Relaxed structures: P4/mmm TiAlN2(001) [rock salt (100)] on R3m InGaZnO4(11-20)

12 cells of TiAlN2(001) on 2 of InGaZnO4(11-20), with [100] along [1-10-1]; the film is strained by +0.9% and −5.0% in the plane and +1.9% along its normal. The learned potential PET-MAD placed the film on the substrate, for up to three pairs of terminations. DFT then relaxed up to 6 Å on each side of the interface, with the rest of the substrate held and the rest of the film rigid, and the same atoms of each slab alone.

The strained slab of P4/mmm TiAlN2(001) [rock salt (100)] alone (36 Al, 72 N and 36 Ti atoms), relaxed in r2SCAN+rVV10:
144
Lattice="1.911 8.5737 0 -11.4659 0 0 0 0 24" pbc="T T F"
N -2.964 0.567 6.647
N -5.672 1.282 6.648
N -8.379 1.996 6.647
N 0.38 2.711 6.647
N -2.327 3.425 6.647
N -5.034 4.139 6.647
N -7.742 4.854 6.648
N 1.017 5.569 6.647
N -1.69 6.283 6.648
N -4.397 6.997 6.647
N -7.105 7.712 6.647
N 1.654 8.426 6.648
Ti -7.343 0.21 6.692
Ti -10.051 0.924 6.692
Ti -1.292 1.639 6.692
Ti -3.999 2.353 6.692
Ti -6.707 3.068 6.692
Ti -9.414 3.782 6.692
Ti -0.655 4.497 6.692
Ti -3.362 5.211 6.692
Ti -6.07 5.926 6.692
Ti -8.777 6.64 6.692
Ti -0.018 7.354 6.692
Ti -2.725 8.069 6.692
N -7.343 0.21 8.755
Al -2.964 0.567 8.767
N -10.051 0.924 8.755
Al -5.671 1.282 8.767
N -1.292 1.639 8.755
Al -8.379 1.996 8.766
N -3.999 2.353 8.755
Al 0.38 2.711 8.767
N -6.707 3.068 8.755
Al -2.327 3.425 8.767
N -9.413 3.782 8.755
Al -5.034 4.139 8.766
N -0.655 4.497 8.755
Al -7.742 4.854 8.767
N -3.362 5.211 8.755
Al 1.017 5.569 8.767
N -6.069 5.926 8.755
Al -1.69 6.283 8.766
N -8.777 6.64 8.755
Al -4.397 6.997 8.767
N -0.018 7.354 8.755
Al -7.105 7.712 8.767
N -2.725 8.069 8.755
Al 1.654 8.426 8.766
Ti -7.343 0.21 10.89
N -2.964 0.567 10.877
Ti -10.051 0.924 10.89
N -5.671 1.281 10.877
Ti -1.292 1.639 10.89
N -8.379 1.996 10.877
Ti -3.999 2.353 10.89
N 0.38 2.711 10.877
Ti -6.706 3.068 10.89
N -2.327 3.425 10.877
Ti -9.414 3.782 10.89
N -5.034 4.139 10.877
Ti -0.655 4.497 10.89
N -7.742 4.854 10.877
Ti -3.362 5.211 10.89
N 1.017 5.568 10.877
Ti -6.069 5.926 10.89
N -1.69 6.283 10.877
Ti -8.777 6.64 10.89
N -4.397 6.997 10.877
Ti -0.018 7.355 10.89
N -7.104 7.712 10.877
Ti -2.725 8.069 10.89
N 1.654 8.426 10.877
N -7.343 0.21 13.008
Al -2.964 0.567 13.008
N -10.05 0.924 13.008
Al -5.671 1.282 13.008
N -1.292 1.639 13.008
Al -8.378 1.996 13.008
N -3.999 2.353 13.008
Al 0.38 2.711 13.008
N -6.706 3.068 13.008
Al -2.327 3.425 13.008
N -9.414 3.782 13.008
Al -5.034 4.139 13.008
N -0.655 4.497 13.008
Al -7.741 4.854 13.008
N -3.362 5.211 13.008
Al 1.017 5.568 13.008
N -6.069 5.926 13.008
Al -1.69 6.283 13.008
N -8.777 6.64 13.008
Al -4.397 6.997 13.008
N -0.018 7.355 13.008
Al -7.104 7.712 13.008
N -2.725 8.069 13.008
Al 1.654 8.426 13.008
Ti -7.342 0.21 15.125
N -2.964 0.567 15.122
Ti -10.05 0.924 15.125
N -5.671 1.281 15.122
Ti -1.291 1.639 15.125
N -8.379 1.996 15.122
Ti -3.998 2.353 15.125
N 0.38 2.71 15.122
Ti -6.705 3.068 15.125
N -2.327 3.425 15.122
Ti -9.413 3.782 15.125
N -5.034 4.139 15.122
Ti -0.654 4.497 15.125
N -7.742 4.854 15.122
Ti -3.361 5.211 15.125
N 1.017 5.568 15.122
Ti -6.069 5.926 15.125
N -1.69 6.282 15.122
Ti -8.776 6.64 15.125
N -4.397 6.997 15.122
Ti -0.017 7.354 15.125
N -7.104 7.711 15.122
Ti -2.724 8.069 15.125
N 1.654 8.426 15.122
Al -2.965 0.57 17.234
Al -5.672 1.284 17.234
Al -8.38 1.999 17.234
Al 0.379 2.713 17.234
Al -2.328 3.428 17.234
Al -5.035 4.142 17.234
Al -7.742 4.857 17.234
Al 1.016 5.571 17.234
Al -1.691 6.286 17.234
Al -4.398 7 17.234
Al -7.106 7.715 17.234
Al 1.653 8.429 17.234
N -7.348 0.211 17.318
N -10.055 0.925 17.318
N -1.296 1.64 17.318
N -4.003 2.354 17.318
N -6.71 3.069 17.318
N -9.418 3.783 17.318
N -0.659 4.498 17.318
N -3.366 5.212 17.318
N -6.074 5.927 17.318
N -8.781 6.641 17.318
N -0.022 7.356 17.318
N -2.729 8.07 17.318

The interface (36 Al, 22 Ga, 22 In, 72 N, 88 O, 36 Ti and 22 Zn atoms), relaxed in r2SCAN+rVV10:
298
Lattice="1.911 8.5737 0 -11.4659 0 0 0 0 43.2" pbc="T T F"
O -7.577 4.18 6.833
O -1.844 4.18 6.833
O -5.42 2.14 6.943
O 0.313 2.14 6.943
O -7.63 7.833 6.863
O -1.897 7.833 6.863
O -9.683 5.733 6.976
O -3.95 5.733 6.976
In -9.531 3.436 7.09
In -3.798 3.436 7.09
Ga -7.837 6.018 7.104
Ga -2.104 6.018 7.104
Zn -11.1 0.28 7.202
Zn -5.367 0.28 7.202
O -8.553 2 8.503
O -2.82 2 8.503
In -6.665 3.05 8.504
In -0.932 3.05 8.504
O -4.706 8.067 8.471
O 1.027 8.067 8.471
Zn -6.638 8.566 8.485
Zn -0.905 8.566 8.485
O -6.696 6.097 8.648
Ga -4.809 6.088 8.585
O -0.963 6.097 8.648
Ga 0.924 6.088 8.585
O -4.853 4.138 8.817
O 0.88 4.138 8.817
O -5.755 1.94 10.233
O -0.022 1.94 10.233
O -7.678 4.095 10.227
O -1.945 4.095 10.227
O -9.55 6.177 10.242
O -3.817 6.177 10.242
O -7.597 8.072 10.197
O -1.864 8.072 10.197
In -9.554 2.963 10.26
In -3.821 2.963 10.26
Ga -7.65 6.053 10.264
Ga -1.917 6.053 10.264
Zn -9.534 8.552 10.254
Zn -3.801 8.552 10.254
Zn -8.599 0.006 11.89
Zn -2.867 0.006 11.89
O -8.599 1.974 11.89
O -2.867 1.974 11.89
In -6.688 3.033 11.89
In -0.956 3.033 11.89
O -10.51 4.107 11.89
O -4.777 4.107 11.89
O -6.688 6.074 11.89
Ga -4.777 6.055 11.89
O -0.956 6.074 11.89
Ga 0.956 6.055 11.89
O -4.777 8.024 11.89
O 0.956 8.024 11.89
Zn -5.733 0.006 13.545
Zn 0 0.006 13.545
O -5.733 1.974 13.545
O 0 1.974 13.545
In -9.555 3.033 13.545
In -3.822 3.033 13.545
O -7.644 4.107 13.545
O -1.911 4.107 13.545
O -9.555 6.074 13.545
Ga -7.644 6.055 13.545
O -3.822 6.074 13.545
Ga -1.911 6.055 13.545
O -7.644 8.024 13.545
O -1.911 8.024 13.545
Zn -8.599 0.006 15.2
Zn -2.867 0.006 15.2
O -8.599 1.974 15.2
O -2.867 1.974 15.2
In -6.688 3.033 15.2
In -0.956 3.033 15.2
O -10.51 4.107 15.2
O -4.777 4.107 15.2
O -6.688 6.074 15.2
Ga -4.777 6.055 15.2
O -0.956 6.074 15.2
Ga 0.956 6.055 15.2
O -4.777 8.024 15.2
O 0.956 8.024 15.2
Zn -5.733 0.006 16.855
Zn 0 0.006 16.855
O -5.733 1.974 16.855
O 0 1.974 16.855
In -9.555 3.033 16.855
In -3.822 3.033 16.855
O -7.644 4.107 16.855
O -1.911 4.107 16.855
O -9.555 6.074 16.855
Ga -7.644 6.055 16.855
O -3.822 6.074 16.855
Ga -1.911 6.055 16.855
O -7.644 8.024 16.855
O -1.911 8.024 16.855
Zn -8.599 0.006 18.509
Zn -2.867 0.006 18.509
O -8.599 1.974 18.509
O -2.867 1.974 18.509
In -6.688 3.033 18.509
In -0.956 3.033 18.509
O -10.51 4.107 18.509
O -4.777 4.107 18.509
O -6.688 6.074 18.509
Ga -4.777 6.055 18.509
O -0.956 6.074 18.509
Ga 0.956 6.055 18.509
O -4.777 8.024 18.509
O 0.956 8.024 18.509
Zn -11.415 0.084 20.051
In -3.814 3.007 20.127
In -9.528 3.129 20.122
Ga -7.67 6.043 20.142
Ga -1.919 6.048 20.12
Zn -3.771 8.561 20.099
O -5.705 1.941 20.219
O 0.038 2.029 20.224
O -7.587 4.117 20.204
O -1.917 4.087 20.224
O -9.581 5.938 20.201
O -3.83 6.123 20.18
O -7.638 8.005 20.191
O -1.862 8.054 20.218
O -8.493 1.928 21.556
O -4.84 4.12 21.698
O 1.019 8.008 21.669
Zn -6.482 8.543 21.714
Zn -2.711 0.062 21.784
O -6.768 6.13 21.839
Ga -4.862 6.052 21.812
O -0.962 6.064 21.753
In -6.672 3.003 21.86
In -0.901 3.033 21.897
Ga 0.942 6.029 21.873
O -4.581 8.005 21.939
O -2.805 2.038 21.974
O -10.482 4.046 22.043
Zn -5.269 0.362 23.106
Zn -9.106 8.348 23.054
Ga -2.149 6.116 23.213
In -9.574 2.47 23.298
In -3.683 3.414 23.357
Ga -7.578 5.724 23.547
O -9.609 6.444 23.532
O -9.075 0.294 23.572
O -0.057 1.598 23.578
O -7.87 3.705 23.64
O -4.083 5.738 23.555
O -1.718 7.86 23.645
O -5.406 2.2 23.658
O -1.751 4.396 23.738
Al -8.625 0.28 25.326
Al 0.008 1.294 25.421
Al -4.607 5.613 25.386
Al -9.95 6.645 25.361
Al -5.348 2.465 25.532
Al -7.922 3.388 25.509
Al -1.333 7.736 25.489
N -9.676 2.338 25.65
Al -1.818 4.607 25.611
N -3.576 3.526 25.662
N -1.598 0.179 25.776
N -7.03 1.452 25.826
N -0.185 5.771 25.784
N -5.622 7.246 25.834
N -8.449 7.936 25.828
N -4.303 0.792 25.91
N -6.184 4.338 25.856
N -8.985 5.033 25.933
Al -7.276 6.145 25.878
N -2.912 6.514 25.855
Al -2.591 1.858 25.993
N -0.881 2.942 25.954
Al 0.804 4.011 26
Al -4.03 8.317 26.035
Ti -8.411 7.994 27.824
Ti -1.498 0.031 27.879
Ti -6.998 1.549 27.923
Ti -9.622 2.176 27.939
Ti -6.25 4.318 27.891
Ti -0.259 5.856 27.905
Ti -2.924 6.446 27.908
Ti -4.243 0.794 28.007
N -2.568 1.86 28.009
Ti -0.884 2.926 27.996
Ti -3.633 3.687 27.97
N 0.79 4.01 28.017
N -1.907 4.705 28.002
Ti -8.989 5.079 27.971
N -7.329 6.157 27.955
Ti -5.669 7.213 27.994
N -4.001 8.29 28.019
N -8.624 0.413 28.103
N 0.139 1.158 28.073
N -5.274 2.552 28.065
N -7.976 3.306 28.058
N -4.626 5.449 28.098
N 1.437 6.862 28.105
N -1.29 7.593 28.077
N -1.53 0.085 30.138
Al -8.622 0.428 30.1
N -4.236 0.792 30.149
Al 0.151 1.13 30.097
N -6.942 1.498 30.142
Al -2.555 1.853 30.099
N -9.651 2.229 30.126
Al -5.279 2.579 30.104
N -0.891 2.94 30.147
Al -7.97 3.295 30.1
N -3.588 3.642 30.125
Al 0.787 4.011 30.087
N -6.304 4.368 30.142
Al -1.918 4.727 30.101
N -9.001 5.075 30.144
Al -4.632 5.436 30.106
N -0.249 5.785 30.134
Al -7.342 6.155 30.095
N -2.954 6.506 30.141
Al 1.427 6.873 30.095
N -5.666 7.215 30.143
Al -1.279 7.572 30.099
N -8.369 7.926 30.15
Al -3.996 8.29 30.095
Ti -1.525 0.075 32.255
N -8.611 0.433 32.255
Ti -4.232 0.79 32.255
N 0.147 1.147 32.255
Ti -6.939 1.504 32.255
N -2.56 1.862 32.255
Ti -9.646 2.219 32.255
N -5.267 2.576 32.255
Ti -0.888 2.933 32.255
N -7.974 3.291 32.255
Ti -3.595 3.648 32.255
N 0.785 4.005 32.255
Ti -6.302 4.362 32.255
N -1.923 4.72 32.255
Ti -9.009 5.077 32.255
N -4.63 5.434 32.255
Ti -0.251 5.791 32.255
N -7.337 6.148 32.255
Ti -2.958 6.506 32.255
N 1.421 6.863 32.255
Ti -5.665 7.22 32.255
N -1.286 7.577 32.255
Ti -8.372 7.935 32.255
N -3.993 8.292 32.255
N -1.527 0.077 34.364
Al -8.611 0.433 34.363
N -4.234 0.791 34.364
Al 0.147 1.148 34.363
N -6.941 1.506 34.364
Al -2.56 1.862 34.363
N -9.648 2.22 34.364
Al -5.267 2.577 34.363
N -0.89 2.934 34.364
Al -7.974 3.291 34.363
N -3.597 3.649 34.364
Al 0.784 4.006 34.363
N -6.304 4.364 34.364
Al -1.923 4.72 34.363
N -9.011 5.078 34.364
Al -4.63 5.435 34.363
N -0.253 5.793 34.364
Al -7.337 6.149 34.363
N -2.96 6.507 34.364
Al 1.421 6.864 34.363
N -5.667 7.221 34.364
Al -1.286 7.578 34.363
N -8.374 7.936 34.364
Al -3.993 8.293 34.363
Ti -1.526 0.076 36.399
Ti -4.234 0.791 36.399
Ti -6.941 1.505 36.399
Ti -9.648 2.22 36.399
Ti -0.889 2.934 36.399
Ti -3.596 3.649 36.399
Ti -6.304 4.363 36.399
Ti -9.011 5.077 36.399
Ti -0.252 5.792 36.399
Ti -2.959 6.507 36.399
Ti -5.667 7.221 36.399
Ti -8.374 7.935 36.399
N -8.613 0.434 36.465
N 0.145 1.148 36.465
N -2.562 1.863 36.465
N -5.269 2.577 36.465
N -7.976 3.292 36.465
N 0.782 4.006 36.465
N -1.925 4.721 36.465
N -4.632 5.435 36.465
N -7.34 6.15 36.465
N 1.419 6.864 36.465
N -1.288 7.579 36.465
N -3.995 8.293 36.465

The strained slab of P4/mmm TiAlN2(001) [rock salt (100)] alone (36 Al, 72 N and 36 Ti atoms), relaxed in r2SCAN+rVV10:
144
Lattice="1.911 8.5737 0 -11.4659 0 0 0 0 24" pbc="T T F"
N -1.522 0.069 6.664
N -4.229 0.783 6.664
N -6.936 1.498 6.664
N -9.644 2.212 6.664
N -0.885 2.927 6.663
N -3.592 3.641 6.664
N -6.3 4.356 6.664
N -9.006 5.07 6.664
N -0.248 5.785 6.664
N -2.955 6.499 6.664
N -5.663 7.214 6.664
N -8.369 7.928 6.664
Al -8.608 0.426 6.767
Al 0.15 1.141 6.767
Al -2.557 1.855 6.767
Al -5.264 2.57 6.767
Al -7.971 3.284 6.767
Al 0.787 3.999 6.767
Al -1.92 4.713 6.767
Al -4.627 5.428 6.767
Al -7.334 6.142 6.767
Al 1.425 6.856 6.767
Al -1.283 7.571 6.767
Al -3.99 8.285 6.767
Ti -1.522 0.069 8.85
N -8.608 0.426 8.848
Ti -4.229 0.783 8.85
N 0.15 1.14 8.848
Ti -6.936 1.498 8.85
N -2.557 1.855 8.847
Ti -9.643 2.212 8.85
N -5.264 2.57 8.848
Ti -0.884 2.927 8.85
N -7.971 3.284 8.848
Ti -3.592 3.641 8.85
N 0.787 3.998 8.847
Ti -6.299 4.356 8.85
N -1.92 4.713 8.847
Ti -9.006 5.07 8.85
N -4.627 5.427 8.848
Ti -0.247 5.785 8.85
N -7.334 6.142 8.847
Ti -2.955 6.499 8.85
N 1.425 6.856 8.848
Ti -5.662 7.213 8.85
N -1.283 7.571 8.847
Ti -8.369 7.928 8.85
N -3.99 8.285 8.847
N -1.522 0.069 10.986
Al -8.608 0.426 10.97
N -4.229 0.783 10.986
Al 0.151 1.14 10.97
N -6.936 1.498 10.986
Al -2.557 1.855 10.97
N -9.643 2.212 10.986
Al -5.264 2.569 10.971
N -0.884 2.926 10.986
Al -7.971 3.284 10.97
N -3.592 3.641 10.986
Al 0.788 3.998 10.971
N -6.299 4.355 10.986
Al -1.92 4.713 10.97
N -9.006 5.07 10.986
Al -4.627 5.427 10.971
N -0.247 5.784 10.986
Al -7.334 6.142 10.97
N -2.955 6.499 10.986
Al 1.425 6.856 10.97
N -5.662 7.213 10.986
Al -1.282 7.571 10.97
N -8.369 7.928 10.986
Al -3.99 8.285 10.971
Ti -1.521 0.068 13.105
N -8.608 0.426 13.105
Ti -4.228 0.783 13.105
N 0.151 1.14 13.105
Ti -6.936 1.497 13.105
N -2.556 1.855 13.105
Ti -9.643 2.212 13.105
N -5.264 2.569 13.105
Ti -0.884 2.926 13.105
N -7.971 3.284 13.105
Ti -3.591 3.641 13.105
N 0.788 3.998 13.105
Ti -6.299 4.355 13.105
N -1.919 4.713 13.105
Ti -9.006 5.07 13.105
N -4.627 5.427 13.105
Ti -0.247 5.784 13.105
N -7.334 6.141 13.105
Ti -2.954 6.499 13.105
N 1.425 6.856 13.105
Ti -5.662 7.213 13.105
N -1.282 7.57 13.105
Ti -8.369 7.928 13.105
N -3.99 8.285 13.105
N -1.523 0.07 15.213
Al -8.608 0.426 15.213
N -4.23 0.784 15.213
Al 0.151 1.141 15.213
N -6.938 1.499 15.213
Al -2.557 1.855 15.213
N -9.645 2.213 15.213
Al -5.264 2.57 15.213
N -0.886 2.928 15.213
Al -7.971 3.284 15.213
N -3.593 3.642 15.213
Al 0.788 3.999 15.213
N -6.301 4.357 15.213
Al -1.92 4.713 15.213
N -9.008 5.071 15.213
Al -4.627 5.428 15.213
N -0.249 5.785 15.213
Al -7.334 6.142 15.213
N -2.956 6.5 15.213
Al 1.425 6.857 15.213
N -5.664 7.214 15.213
Al -1.283 7.571 15.213
N -8.371 7.929 15.213
Al -3.99 8.286 15.213
Ti -1.523 0.069 17.249
Ti -4.23 0.784 17.249
Ti -6.937 1.498 17.249
Ti -9.645 2.213 17.249
Ti -0.886 2.927 17.249
Ti -3.593 3.642 17.249
Ti -6.3 4.356 17.249
Ti -9.008 5.071 17.249
Ti -0.249 5.785 17.249
Ti -2.956 6.5 17.249
Ti -5.663 7.214 17.249
Ti -8.37 7.928 17.249
N -8.61 0.427 17.315
N 0.149 1.141 17.315
N -2.559 1.856 17.315
N -5.266 2.57 17.315
N -7.973 3.285 17.315
N 0.786 3.999 17.315
N -1.922 4.714 17.315
N -4.629 5.428 17.315
N -7.336 6.143 17.315
N 1.423 6.857 17.315
N -1.285 7.572 17.315
N -3.992 8.286 17.315
